Relaxed structures from a DFT study of the gas-phase ligand exchange Rh(CH2CHCH2)3 + SiH3N(CH3)2 → Rh(CH2CHCH2)2(N(CH3)2) + SiH3CH2CHCH2

They can include metastable forms and fragments. Learned potentials proposed many of the starting structures.

The products' complex (11 C, 24 H, 1 N, 1 Rh and 1 Si atoms, singlet), relaxed in ωB97X-D3(BJ):
38
pbc="F F F"
Rh 0.547 0.554 -0.405
C 0.439 1.888 1.474
H 1.09 1.452 2.234
H 0.748 2.853 1.067
C -0.856 1.449 1.368
H -1.57 2.061 0.81
C -1.471 0.38 2.203
H -2.187 0.863 2.887
H -0.71 -0.122 2.817
C 1.781 -0.562 -1.72
H 1.581 -1.611 -1.5
H 1.798 -0.312 -2.786
C 2.636 0.166 -0.844
H 3.194 1.031 -1.211
C 2.504 -0.026 0.535
H 3.013 0.669 1.207
H 2.286 -1.01 0.941
C -0.921 0.895 -2.03
H -1.969 0.661 -1.839
H -0.459 0.385 -2.878
C -0.41 2.117 -1.57
H -1.058 2.77 -0.978
C 0.986 2.351 -1.565
H 1.575 2.015 -2.424
H 1.366 3.254 -1.078
C 0.274 -2.135 1.16
H 1.163 -2.624 0.71
H 0.604 -1.569 2.043
H -0.381 -2.953 1.515
N -0.444 -1.285 0.22
C -0.837 -2.154 -0.891
H -1.492 -2.966 -0.519
H -1.399 -1.597 -1.65
H 0.016 -2.651 -1.387
Si -2.448 -0.863 1.144
H -2.377 -2.329 1.421
H -2.779 -0.414 -0.236
H -3.832 -0.63 1.756
